Relaxed structures from a DFT study of these cases:
- Zr in place of one Ir atom 0.3 Å below the Al/Ir-terminated IrAl(110) surface
- Zr in place of one Ir atom 2.3 Å below the Al/Ir-terminated IrAl(110) surface
- Zr in place of one Ir atom 4.4 Å below the Al/Ir-terminated IrAl(110) surface

They can include metastable forms, forms that only their symmetry keeps from distorting, and reference structures, such as a clean host or a free molecule. Many lattices were held, and may come from another functional. Learned potentials proposed many of the starting structures, and made any amorphous part.

A slab (24 Al, 23 Ir and 1 Zr atoms), relaxed in rev-vdW-DF2 with the first 16 atoms held:
48
Lattice="7.3646 0 0 -2.4549 6.9434 0 0 0 24.1" pbc="T T F"
Al 3.682 0 5.5
Ir 6.137 0.868 5.5
Al 1.227 1.736 5.5
Ir 3.682 2.604 5.5
Al -1.227 3.472 5.5
Ir 1.227 4.34 5.5
Al 3.682 5.207 5.5
Ir -1.227 6.075 5.5
Al 0 0 7.626
Ir 2.455 0.868 7.626
Al 4.91 1.736 7.626
Ir 0 2.604 7.626
Al 2.455 3.472 7.626
Ir 4.91 4.34 7.626
Al 0 5.207 7.626
Ir 2.455 6.075 7.626
Al 3.677 0.006 9.737
Al 1.235 1.732 9.737
Al -1.218 3.467 9.725
Al 3.675 5.215 9.724
Ir 6.138 0.87 9.757
Ir 3.686 2.608 9.761
Ir 1.229 4.341 9.757
Ir -1.228 6.074 9.761
Ir 0.011 2.601 11.845
Ir 4.913 4.343 11.831
Ir 2.449 6.085 11.845
Al 0.017 0.008 11.913
Ir 2.457 0.871 11.891
Al 4.897 1.734 11.914
Al 2.458 3.459 11.914
Al 0.002 5.226 11.913
Al -1.228 3.48 13.904
Al 3.692 5.209 13.904
Ir 6.142 0.873 13.97
Ir 3.713 2.646 14.042
Ir 1.232 4.345 13.97
Ir -1.25 6.042 14.043
Al 1.217 1.751 14.062
Al 1.246 6.938 14.061
Ir -0.263 2.796 16.005
Ir 2.726 5.89 16.005
Ir 2.461 0.875 16.055
Al 0.012 0.309 16.361
Al 4.91 1.432 16.361
Al 2.17 3.37 16.363
Zr 4.913 4.342 16.356
Al 0.29 5.321 16.36

A slab (24 Al, 23 Ir and 1 Zr atoms), relaxed in rev-vdW-DF2 with the first 16 atoms held:
48
Lattice="7.3646 0 0 -2.4549 6.9434 0 0 0 24.1" pbc="T T F"
Al 3.682 0 5.5
Ir 6.137 0.868 5.5
Al 1.227 1.736 5.5
Ir 3.682 2.604 5.5
Al -1.227 3.472 5.5
Ir 1.227 4.34 5.5
Al 3.682 5.207 5.5
Ir -1.227 6.075 5.5
Al 0 0 7.626
Ir 2.455 0.868 7.626
Al 4.91 1.736 7.626
Ir 0 2.604 7.626
Al 2.455 3.472 7.626
Ir 4.91 4.34 7.626
Al 0 5.207 7.626
Ir 2.455 6.075 7.626
Al 3.672 -0.001 9.742
Al 1.23 1.726 9.742
Ir 3.682 2.603 9.749
Al -1.231 3.48 9.741
Al 3.692 5.207 9.741
Ir 6.135 0.869 9.75
Ir 1.229 4.338 9.75
Ir -1.228 6.075 9.761
Ir -0.001 2.602 11.837
Ir 2.454 6.074 11.837
Ir 2.463 0.879 11.915
Al 4.889 1.748 11.869
Al 2.474 3.456 11.869
Ir 4.9 4.325 11.914
Al 0 5.205 11.898
Al 4.907 6.942 11.898
Ir 6.038 0.933 13.926
Ir 1.322 4.267 13.926
Al 1.071 1.674 14.036
Al -1.076 3.525 14.036
Al 3.683 5.368 14.036
Ir -1.23 6.071 14.011
Al 1.222 6.775 14.036
Zr 3.679 2.599 14.412
Ir 2.507 0.941 16.047
Ir 4.851 4.256 16.048
Ir -0.004 2.598 16.109
Ir 2.451 6.069 16.109
Al 7.332 0.015 16.236
Al 0.025 5.182 16.236
Al 5.089 1.6 16.75
Al 2.268 3.596 16.75

A slab (24 Al, 23 Ir and 1 Zr atoms), relaxed in rev-vdW-DF2 with the first 16 atoms held:
48
Lattice="7.3646 0 0 -2.4549 6.9434 0 0 0 24.1" pbc="T T F"
Al 3.682 0 5.5
Ir 6.137 0.868 5.5
Al 1.227 1.736 5.5
Ir 3.682 2.604 5.5
Al -1.227 3.472 5.5
Ir 1.227 4.34 5.5
Al 3.682 5.207 5.5
Ir -1.227 6.075 5.5
Al 0 0 7.626
Ir 2.455 0.868 7.626
Al 4.91 1.736 7.626
Ir 0 2.604 7.626
Al 2.455 3.472 7.626
Ir 4.91 4.34 7.626
Al 0 5.207 7.626
Ir 2.455 6.075 7.626
Al 1.209 1.749 9.678
Al 1.246 6.93 9.678
Ir 6.137 0.868 9.761
Ir 3.671 2.588 9.803
Al 6.129 3.477 9.751
Ir 1.227 4.34 9.761
Al 3.69 5.202 9.751
Ir -1.216 6.091 9.804
Al 5.058 1.813 11.92
Ir 0.112 2.524 11.885
Al 2.477 3.638 11.92
Ir 4.909 4.339 11.918
Al -0.024 5.04 11.92
Ir 2.342 6.155 11.885
Al 4.759 6.865 11.921
Zr 2.454 0.867 12.066
Ir 3.647 2.556 13.931
Ir -1.196 6.122 13.932
Ir 6.135 0.867 14.026
Ir 1.226 4.339 14.026
Al 6.126 3.478 14.15
Al 3.69 5.2 14.15
Al 1.146 1.792 14.338
Al 1.305 6.887 14.339
Ir 4.908 4.34 16.146
Ir 2.452 0.87 16.218
Ir -0.076 2.657 16.215
Ir 2.528 6.023 16.215
Al 0.013 0.018 16.443
Al 4.893 1.719 16.442
Al 2.441 3.453 16.443
Al 0.01 5.228 16.443
